Relaxed surfaces of CuPb6Ti16O40Bi (P1)

Miller indices refer to the conventional cell with roughly a = 10.0 Å, b = 9.0 Å, c = 11.6 Å, alpha = 90.0°, beta = 90.0°, gamma = 56.1°. A slab's termination, or an adsorbate's site, needn't be the most stable one. Unless it was free, the lattice is the bulk crystal's, which may come from another functional.

A (210) slab (3 Bi, 3 Cu, 120 O, 18 Pb and 48 Ti atoms), relaxed in r2SCAN with the first 88 atoms held:
192
Lattice="11.6315 0 0 0.0137 14.8581 0 0 0 31.1673" pbc="T T F"
Bi 8.888 3.811 12.393
Pb 8.777 11.004 12.531
Pb 8.685 14.821 12.511
O 1.367 3.709 12.835
O 4.475 3.694 12.796
O 1.293 7.438 12.802
O 4.523 7.438 12.8
O 1.38 11.163 12.814
O 4.48 11.165 12.777
O 1.303 14.844 12.773
O 4.443 14.843 12.832
Cu 7.114 7.364 12.954
O 7.181 5.523 13.329
O 7.2 1.826 13.435
O 10.238 2.083 13.41
O 10.267 5.26 13.379
O 7.104 9.196 13.375
O 10.368 9.469 13.419
O 10.287 12.943 13.449
O 7.175 13.134 13.482
Pb 2.893 1.866 13.729
Pb 2.905 5.578 13.718
Pb 2.895 9.302 13.725
Pb 2.89 12.994 13.732
Ti 6.963 1.863 15.121
Ti 10.484 1.893 15.11
Ti 10.502 5.535 15.066
Ti 6.954 5.59 15.074
Ti 6.935 9.241 15.109
Ti 10.527 9.279 15.084
Ti 10.519 13.038 15.128
Ti 6.95 13.02 15.161
O 2.881 0.007 15.508
O 10.793 0.027 15.533
O 2.912 3.742 15.473
O 0.854 5.562 15.518
O 4.972 5.6 15.52
O 2.907 7.423 15.493
O 2.911 11.125 15.497
O 0.855 1.889 15.578
O 4.955 1.865 15.555
O 6.667 3.747 15.639
O 10.775 7.41 15.585
O 0.858 9.301 15.559
O 4.964 9.255 15.56
O 6.666 11.113 15.648
O 0.856 12.983 15.593
O 4.963 13.004 15.584
O 8.725 5.575 15.742
O 6.683 0.008 15.785
O 8.734 1.947 15.765
O 10.763 3.739 15.797
O 8.722 9.349 15.77
O 8.742 12.864 15.821
O 6.705 7.419 15.856
O 10.731 11.136 15.876
Ti 4.686 0.012 16.137
Ti 4.713 3.73 16.128
Ti 1.102 7.422 16.125
Ti 4.718 11.132 16.149
Ti 1.08 0.018 16.152
Ti 1.112 3.727 16.17
Ti 4.704 7.422 16.19
Ti 1.111 11.141 16.198
Bi 8.907 11.243 17.436
Pb 8.782 3.578 17.573
Pb 8.689 7.395 17.554
O 1.298 0.012 17.845
O 4.527 0.012 17.843
O 4.484 3.739 17.82
O 1.307 7.418 17.816
O 4.493 11.126 17.839
O 1.385 3.737 17.857
O 4.447 7.417 17.875
O 1.386 11.141 17.878
Cu 7.132 14.796 17.997
O 7.109 1.77 18.418
O 10.285 12.692 18.422
O 7.199 12.955 18.372
O 10.373 2.043 18.462
O 10.292 5.517 18.492
O 7.18 5.708 18.525
O 7.218 9.258 18.478
O 10.257 9.515 18.453
Pb 2.9 1.876 18.768
Pb 2.895 5.568 18.774
Pb 2.911 9.298 18.772
Pb 2.923 13.01 18.761
Pb 8.881 3.19 7.35
Bi 8.667 11.259 7.527
Pb 9.079 7.083 7.677
Cu 7.364 14.731 8.184
O 7.261 1.716 8.335
O 10.052 5.022 8.274
O 10.065 9.795 8.265
O 10.336 2.009 8.379
O 7.324 5.891 8.42
O 7.305 9.744 8.41
O 10.071 12.626 8.395
O 7.227 12.888 8.386
O 10.353 7.376 9.605
Ti 10.406 5.489 9.984
Ti 10.377 9.325 9.967
Ti 10.519 1.816 10.108
Ti 6.92 1.873 10.116
Ti 6.956 5.669 10.118
Ti 6.944 9.384 10.12
Ti 10.469 12.929 10.094
Ti 6.912 12.991 10.193
O 2.882 0.001 10.508
O 6.706 3.727 10.471
O 2.865 3.813 10.541
O 2.91 7.431 10.52
O 5.038 9.307 10.521
O 2.833 11.038 10.506
O 10.733 14.83 10.489
O 0.75 1.884 10.613
O 5.031 1.863 10.581
O 0.588 5.641 10.602
O 5.065 5.608 10.577
O 0.571 9.159 10.599
O 0.74 12.947 10.569
O 5.012 13.01 10.554
O 6.731 7.492 10.676
O 10.68 11.123 10.704
O 6.696 11.172 10.734
O 6.721 14.855 10.735
O 8.704 1.901 10.78
O 10.644 3.691 10.807
O 8.739 5.496 10.834
O 8.72 9.321 10.762
O 8.705 12.999 10.811
Ti 4.606 0.008 11.126
Ti 1.131 3.731 11.144
Ti 4.625 3.735 11.084
Ti 1.214 7.419 11.085
Ti 4.669 7.456 11.084
Ti 1.108 11.1 11.121
Ti 4.584 11.147 11.071
Ti 1.155 14.829 11.07
Ti 10.474 1.868 20.136
Ti 7.025 13.036 20.13
Ti 10.466 12.966 20.125
Ti 7.005 1.797 20.168
Ti 7.012 5.593 20.215
Ti 10.465 5.571 20.191
Ti 7.016 9.3 20.176
Ti 10.459 9.344 20.165
O 2.924 3.71 20.497
O 2.914 7.452 20.51
O 2.937 11.17 20.484
O 2.914 14.852 20.489
O 6.573 3.685 20.63
O 10.895 7.466 20.617
O 0.936 9.322 20.637
O 4.922 13.026 20.579
O 10.896 14.833 20.581
O 4.898 1.822 20.711
O 0.929 1.855 20.664
O 8.721 1.884 20.721
O 4.909 5.576 20.742
O 4.919 9.314 20.722
O 6.606 11.184 20.655
O 0.933 12.987 20.653
O 8.746 12.984 20.722
O 10.89 3.717 20.761
O 0.938 5.581 20.774
O 8.743 5.582 20.81
O 6.586 7.452 20.755
O 8.749 9.301 20.782
O 10.876 11.16 20.797
O 6.61 14.837 20.866
Ti 4.727 11.181 21.146
Ti 1.122 14.85 21.131
Ti 1.122 3.703 21.188
Ti 4.719 3.701 21.16
Ti 4.708 7.445 21.189
Ti 1.123 7.465 21.163
Ti 1.149 11.15 21.177
Ti 4.702 14.837 21.197
O 1.439 0.027 22.893
O 1.525 3.644 22.935
O 4.365 3.725 22.919
O 4.31 7.433 22.933
O 1.455 7.56 22.916
O 1.553 11.124 22.918
O 4.382 11.275 22.895
O 4.275 14.78 22.934
Pb 2.981 5.382 23.642
Pb 2.821 1.667 23.698
Pb 2.876 9.135 23.709
Pb 2.964 12.844 23.739

A (210) slab (3 Bi, 3 Cu, 120 O, 18 Pb and 48 Ti atoms), relaxed in r2SCAN with the first 88 atoms held:
192
Lattice="11.6315 0 0 0.0137 14.8581 0 0 0 31.1673" pbc="T T F"
Bi 8.888 3.811 12.393
Pb 8.777 11.004 12.531
Pb 8.685 14.821 12.511
O 1.367 3.709 12.835
O 4.475 3.694 12.796
O 1.293 7.438 12.802
O 4.523 7.438 12.8
O 1.38 11.163 12.814
O 4.48 11.165 12.777
O 1.303 14.844 12.773
O 4.443 14.843 12.832
Cu 7.114 7.364 12.954
O 7.181 5.523 13.329
O 7.2 1.826 13.435
O 10.238 2.083 13.41
O 10.267 5.26 13.379
O 7.104 9.196 13.375
O 10.368 9.469 13.419
O 10.287 12.943 13.449
O 7.175 13.134 13.482
Pb 2.893 1.866 13.729
Pb 2.905 5.578 13.718
Pb 2.895 9.302 13.725
Pb 2.89 12.994 13.732
Ti 6.963 1.863 15.121
Ti 10.484 1.893 15.11
Ti 10.502 5.535 15.066
Ti 6.954 5.59 15.074
Ti 6.935 9.241 15.109
Ti 10.527 9.279 15.084
Ti 10.519 13.038 15.128
Ti 6.95 13.02 15.161
O 2.881 0.007 15.508
O 10.793 0.027 15.533
O 2.912 3.742 15.473
O 0.854 5.562 15.518
O 4.972 5.6 15.52
O 2.907 7.423 15.493
O 2.911 11.125 15.497
O 0.855 1.889 15.578
O 4.955 1.865 15.555
O 6.667 3.747 15.639
O 10.775 7.41 15.585
O 0.858 9.301 15.559
O 4.964 9.255 15.56
O 6.666 11.113 15.648
O 0.856 12.983 15.593
O 4.963 13.004 15.584
O 8.725 5.575 15.742
O 6.683 0.008 15.785
O 8.734 1.947 15.765
O 10.763 3.739 15.797
O 8.722 9.349 15.77
O 8.742 12.864 15.821
O 6.705 7.419 15.856
O 10.731 11.136 15.876
Ti 4.686 0.012 16.137
Ti 4.713 3.73 16.128
Ti 1.102 7.422 16.125
Ti 4.718 11.132 16.149
Ti 1.08 0.018 16.152
Ti 1.112 3.727 16.17
Ti 4.704 7.422 16.19
Ti 1.111 11.141 16.198
Bi 8.907 11.243 17.436
Pb 8.782 3.578 17.573
Pb 8.689 7.395 17.554
O 1.298 0.012 17.845
O 4.527 0.012 17.843
O 4.484 3.739 17.82
O 1.307 7.418 17.816
O 4.493 11.126 17.839
O 1.385 3.737 17.857
O 4.447 7.417 17.875
O 1.386 11.141 17.878
Cu 7.132 14.796 17.997
O 7.109 1.77 18.418
O 10.285 12.692 18.422
O 7.199 12.955 18.372
O 10.373 2.043 18.462
O 10.292 5.517 18.492
O 7.18 5.708 18.525
O 7.218 9.258 18.478
O 10.257 9.515 18.453
Pb 2.9 1.876 18.768
Pb 2.895 5.568 18.774
Pb 2.911 9.298 18.772
Pb 2.923 13.01 18.761
Pb 8.839 3.534 7.47
Pb 8.611 7.282 7.55
Bi 8.858 11.125 7.724
Cu 7.239 0.103 8.074
O 7.115 13.15 8.226
O 7.208 1.915 8.328
O 10.323 12.61 8.281
O 10.293 2.179 8.376
O 10.077 5.387 8.366
O 7.247 5.727 8.418
O 7.309 9 8.398
O 10.196 9.522 8.362
Pb 2.903 13.003 9.007
Ti 6.942 13.013 9.996
Ti 10.508 12.955 10.001
Ti 6.924 1.872 10.116
Ti 10.504 1.874 10.076
Ti 10.469 5.579 10.091
Ti 6.976 9.224 10.124
Ti 10.489 9.294 10.121
Ti 6.938 5.607 10.16
O 10.75 7.442 10.284
O 2.911 11.252 10.412
O 0.875 12.987 10.361
O 4.948 13.019 10.375
O 2.908 14.744 10.433
O 2.889 3.713 10.522
O 6.709 3.697 10.547
O 2.87 7.423 10.518
O 6.659 11.17 10.495
O 10.787 14.826 10.457
O 5.019 1.826 10.581
O 0.765 1.864 10.585
O 0.711 5.546 10.606
O 5.047 5.575 10.586
O 0.763 9.309 10.629
O 5.034 9.284 10.569
O 8.725 13.015 10.602
O 8.71 1.849 10.732
O 6.722 7.433 10.722
O 8.74 9.351 10.746
O 10.758 11.192 10.739
O 6.699 14.821 10.742
O 10.648 3.695 10.789
O 8.728 5.506 10.812
Ti 1.088 0.039 11.092
Ti 1.16 3.726 11.149
Ti 4.622 3.72 11.1
Ti 1.141 7.409 11.102
Ti 4.608 7.421 11.093
Ti 1.108 11.11 11.144
Ti 4.71 11.1 11.096
Ti 4.694 0.027 11.159
Ti 10.478 12.964 20.139
Ti 7.001 1.868 20.201
Ti 10.496 1.87 20.152
Ti 6.999 5.616 20.246
Ti 10.483 5.568 20.217
Ti 7.01 9.282 20.189
Ti 10.466 9.343 20.181
Ti 7.025 12.952 20.169
O 2.932 11.189 20.397
O 2.933 14.835 20.39
O 0.927 1.825 20.544
O 2.925 3.693 20.453
O 2.909 7.448 20.463
O 0.927 9.349 20.532
O 0.927 12.987 20.491
O 4.952 13.001 20.541
O 4.935 1.818 20.588
O 6.59 3.699 20.629
O 10.882 7.475 20.596
O 4.917 9.328 20.55
O 6.644 14.826 20.609
O 10.859 14.823 20.618
O 8.717 1.884 20.72
O 6.632 11.161 20.706
O 8.736 12.974 20.728
O 10.876 3.697 20.752
O 0.899 5.577 20.814
O 4.944 5.584 20.843
O 8.744 5.584 20.804
O 6.597 7.468 20.755
O 8.752 9.304 20.778
O 10.851 11.177 20.813
Ti 1.147 11.16 21.139
Ti 4.697 11.157 21.134
Ti 1.128 14.831 21.098
Ti 4.69 14.843 21.117
Ti 1.137 3.674 21.223
Ti 4.692 3.692 21.206
Ti 1.132 7.486 21.186
Ti 4.68 7.492 21.227
O 1.537 11.235 22.844
O 4.331 11.26 22.837
O 1.495 14.72 22.799
O 4.337 14.773 22.821
O 1.429 3.326 22.889
O 4.444 3.351 22.883
O 1.362 7.838 22.863
O 4.385 7.841 22.891
Pb 2.914 12.997 23.718
Pb 2.95 2.007 23.824
Pb 2.86 9.148 23.846

A (110) slab (2 Bi, 2 Cu, 80 O, 12 Pb and 32 Ti atoms), relaxed in r2SCAN with the first 64 atoms held:
128
Lattice="8.9765 0 0 0.0057 11.6315 0 0 0 31.9517" pbc="T T F"
O 8.788 1.298 12.069
O 8.789 4.527 12.068
O 4.371 2.914 12.202
Cu 8.938 7.118 12.154
O 4.462 6.669 12.344
O 4.559 10.765 12.469
Ti 4.75 4.715 12.739
Ti 4.774 1.114 12.771
Ti 2.62 6.957 12.911
Ti 2.663 10.505 12.874
O 2.889 0.856 13.262
O 2.861 4.975 13.285
O 7.659 7.109 13.531
O 3.008 8.728 13.455
O 7.459 10.373 13.721
Pb 5.689 8.783 13.848
Pb 7.765 2.9 13.88
O 5.693 4.486 14.143
O 5.713 1.386 14.172
O 1.337 2.911 14.287
O 1.403 10.779 14.356
O 1.545 6.709 14.585
Ti 1.692 1.105 14.81
Ti 1.731 4.707 14.864
Ti 8.595 6.939 14.991
Ti 8.552 10.531 14.991
O 8.796 0.863 15.397
O 8.836 4.968 15.372
O 8.878 8.727 15.598
O 4.602 10.294 15.697
O 4.461 7.182 15.833
Pb 4.715 2.897 15.96
Pb 2.521 8.693 15.976
O 2.646 1.31 16.206
O 2.681 4.451 16.255
O 7.253 2.916 16.37
O 7.35 6.671 16.489
O 7.46 10.737 16.69
Ti 7.615 4.723 16.914
Ti 7.632 1.116 16.96
Ti 5.466 10.525 17.139
Ti 5.498 6.956 17.157
O 5.769 0.862 17.493
O 5.749 4.969 17.498
O 5.999 8.748 17.615
O 1.498 7.222 17.787
O 1.273 10.26 17.911
Bi 8.248 8.911 18.04
Pb 1.627 2.915 18.053
O 8.576 1.39 18.349
O 8.569 4.498 18.308
O 4.165 2.902 18.48
O 4.166 10.814 18.512
O 4.321 6.703 18.71
Ti 4.517 1.1 19.019
Ti 4.515 4.707 19.004
Ti 2.414 6.984 19.203
Ti 2.385 10.505 19.21
O 2.646 0.876 19.595
O 2.655 4.976 19.563
O 7.603 10.291 19.671
O 7.356 7.205 19.777
O 2.707 8.755 19.783
Pb 7.527 2.928 20.13
Pb 6.044 8.416 7.415
O 7.753 7.032 7.56
O 7.622 10.093 7.597
O 1.862 2.75 7.814
O 1.593 6.261 8.004
O 1.738 10.81 8.352
Ti 1.727 4.502 8.571
Ti 1.761 1.099 8.682
Ti 8.938 6.833 8.792
Ti 8.723 10.426 8.857
O 0.002 0.856 9.179
O 0.033 4.787 9.242
O 0.38 8.668 9.228
O 5.132 7.297 9.279
O 4.653 10.271 9.522
Bi 2.613 9.153 9.567
Pb 4.674 2.889 9.814
O 2.876 4.389 9.886
O 2.821 1.362 10.023
O 7.336 2.865 10.249
O 7.522 10.775 10.283
O 7.684 6.637 10.387
Ti 7.784 1.119 10.694
Ti 7.769 4.622 10.687
Ti 5.811 6.983 10.829
Ti 5.718 10.473 10.878
O 5.9 0.834 11.22
O 5.894 4.969 11.16
O 1.988 10.257 11.268
O 1.701 7.186 11.436
O 6.033 8.73 11.458
Pb 1.749 2.943 11.867
O 5.443 1.37 20.417
O 1.055 2.937 20.464
O 5.357 4.488 20.497
Cu 5.641 7.224 20.468
O 1.208 6.66 20.7
O 1.334 10.818 20.855
Ti 1.416 1.173 21.142
Ti 1.408 4.709 21.081
Ti 8.355 7.029 21.234
Ti 8.407 10.493 21.181
O 8.517 0.889 21.517
O 8.499 4.961 21.545
O 8.838 8.746 21.64
O 4.373 7.198 21.804
Pb 2.624 8.798 22.149
O 4.209 10.397 22.069
Pb 4.482 3.276 22.416
O 2.289 4.483 22.525
O 6.919 2.915 22.642
O 7.14 10.706 22.57
O 2.13 1.549 22.654
O 7.392 6.773 22.877
Ti 7.285 1.074 23.146
Ti 7.429 4.707 23.162
Ti 5.563 7.036 23.153
Ti 5.45 10.428 23.274
O 5.575 5.205 23.63
O 5.655 0.528 23.925
O 5.347 8.662 24.009
O 8.488 1.282 24.356
O 8.556 4.357 24.391
Pb 1.199 2.735 24.51

A (100) slab (2 Bi, 2 Cu, 80 O, 12 Pb and 32 Ti atoms), relaxed in r2SCAN with the first 65 atoms held:
128
Lattice="8.9814 0 0 -0.0235 11.6315 0 0 0 31.9386" pbc="T T F"
O 7.331 1.356 11.686
O 5.696 7.146 12.083
O 5.724 10.253 12.106
O 1.312 8.723 12.22
O 1.369 0.855 12.304
O 1.52 4.925 12.523
Ti 1.662 10.529 12.744
Ti 1.706 6.927 12.798
Ti 8.507 1.124 12.928
Ti 8.549 4.673 12.903
O 8.804 6.655 13.267
O 8.763 10.773 13.286
O 4.72 1.38 13.495
O 8.916 2.902 13.464
O 4.515 4.418 13.66
Pb 2.457 2.943 13.942
Pb 4.705 8.725 13.881
O 2.608 10.325 14.146
O 2.648 7.185 14.195
O 7.235 8.712 14.271
O 7.342 4.957 14.405
O 7.431 0.861 14.541
Ti 7.598 6.912 14.82
Ti 7.611 10.512 14.856
Ti 5.517 1.136 15.008
Ti 5.492 4.657 15.034
O 5.733 6.666 15.392
O 5.757 10.765 15.398
O 5.926 2.887 15.52
O 1.604 4.451 15.693
O 1.433 1.338 15.772
Pb 1.619 8.736 15.978
Pb 8.291 2.844 16.101
O 8.554 7.142 16.215
O 8.567 10.241 16.246
O 4.211 0.824 16.406
O 4.165 8.736 16.397
O 4.329 4.935 16.625
Ti 4.526 6.932 16.915
Ti 4.532 10.539 16.924
Ti 2.455 1.108 17.108
Ti 2.451 4.678 17.146
O 2.672 6.665 17.505
O 2.651 10.772 17.524
O 7.523 1.252 17.698
O 2.696 2.886 17.779
O 7.266 4.515 17.815
Pb 7.542 8.724 18.045
O 5.483 7.093 18.326
O 5.478 10.322 18.328
Cu 5.514 4.502 18.495
O 1.064 8.714 18.488
O 1.146 4.959 18.62
O 1.302 0.894 18.795
Ti 1.439 6.908 19.024
Ti 1.467 10.514 19.059
Ti 8.301 1.095 19.183
Ti 8.276 4.686 19.224
O 8.538 6.658 19.589
O 8.567 10.764 19.564
O 8.741 2.9 19.711
O 4.202 4.432 19.839
O 4.018 1.345 20.028
Bi 2.262 2.721 20.026
Pb 4.456 8.709 20.13
Pb 2.865 2.777 7.51
O 4.604 1.302 7.578
O 4.61 4.355 7.611
O 7.647 8.654 7.734
O 7.407 0.417 7.87
O 7.51 5.198 8.151
Ti 7.556 10.35 8.535
Ti 7.566 6.988 8.593
Ti 5.85 1.057 8.715
Ti 5.764 4.651 8.819
O 5.858 6.743 9.226
O 2.083 1.413 9.26
O 5.875 10.681 9.262
O 6.13 2.848 9.405
O 1.711 4.474 9.407
Pb 1.544 8.713 9.768
O 8.737 7.159 9.918
O 8.731 10.203 9.853
Cu 8.914 4.603 10.04
O 4.241 8.717 10.308
O 4.499 4.939 10.37
O 4.64 0.91 10.487
Ti 4.681 6.951 10.712
Ti 4.705 10.465 10.741
Ti 2.679 1.145 10.818
Ti 2.632 4.667 10.869
O 2.794 6.643 11.216
O 2.824 10.806 11.187
O 7.619 4.484 11.437
O 3.074 2.9 11.456
Bi 5.582 2.701 11.618
Pb 7.644 8.711 11.811
O 2.273 7.201 20.505
O 6.935 8.709 20.512
O 2.296 10.183 20.535
O 7.116 0.824 20.694
O 7.292 4.92 20.923
Ti 7.327 6.944 21.141
Ti 7.284 10.49 21.086
Ti 5.252 1.152 21.219
Ti 5.328 4.603 21.185
O 5.454 6.621 21.524
O 5.392 10.759 21.544
O 5.773 2.876 21.66
O 1.436 1.436 21.877
O 1.292 4.371 21.987
Pb 8.428 2.944 22.155
Pb 1.453 8.726 22.29
O 8.103 7.291 22.623
O 3.832 8.678 22.648
O 8.076 10.221 22.572
O 4.149 4.796 22.677
O 4.231 0.958 22.824
Ti 4.278 6.852 23.153
Ti 4.268 10.509 23.169
Ti 2.47 1.19 23.305
Ti 2.436 4.556 23.314
O 2.513 11.026 23.79
O 2.576 6.325 23.863
O 2.306 2.861 24.146
O 5.469 7.14 24.339
Pb 7.153 8.704 24.425
O 5.429 10.215 24.378
